Relaxed structures from a DFT study of the gas-phase ligand exchange Al(CH3)3 + AlH3 → AlH(CH3)2 + AlH2(CH3)

They can include metastable forms and fragments. Learned potentials proposed many of the starting structures.

The products' complex (2 Al, 3 C and 12 H atoms, singlet), relaxed in ωB97X-D3(BJ):
17
pbc="F F F"
Al -0.359 0.45 -0.781
C 1.237 -1.273 2.325
H 2.046 -0.646 1.917
H 1.602 -2.313 2.349
H 1.071 -0.964 3.371
C -2.004 0.583 -1.813
H -2.379 1.62 -1.837
H -1.847 0.272 -2.86
H -2.804 -0.049 -1.395
C 1.335 1.357 -1.098
H 1.214 2.453 -1.069
H 2.097 1.088 -0.348
H 1.745 1.105 -2.091
Al -0.398 -1.124 1.278
H -0.044 -1.231 -0.414
H -0.74 0.536 0.925
H -1.771 -1.864 1.542

An intermediate (2 Al, 3 C and 12 H atoms, singlet), relaxed in ωB97X-D3(BJ):
17
pbc="F F F"
Al 0.493 -0.268 -0.144
C 1.997 0.198 1.002
H 2.401 1.193 0.745
H 2.827 -0.521 0.898
H 1.712 0.223 2.067
C -1.041 1.153 0.351
H -0.569 1.661 -0.512
H -0.716 1.677 1.262
H -2.104 1.413 0.186
C 0.537 -0.573 -2.068
H 1.18 -1.431 -2.329
H -0.468 -0.783 -2.471
H 0.935 0.301 -2.612
Al -1.828 -0.736 0.859
H -0.375 -1.598 0.567
H -2.096 -0.694 2.418
H -2.885 -1.214 -0.219
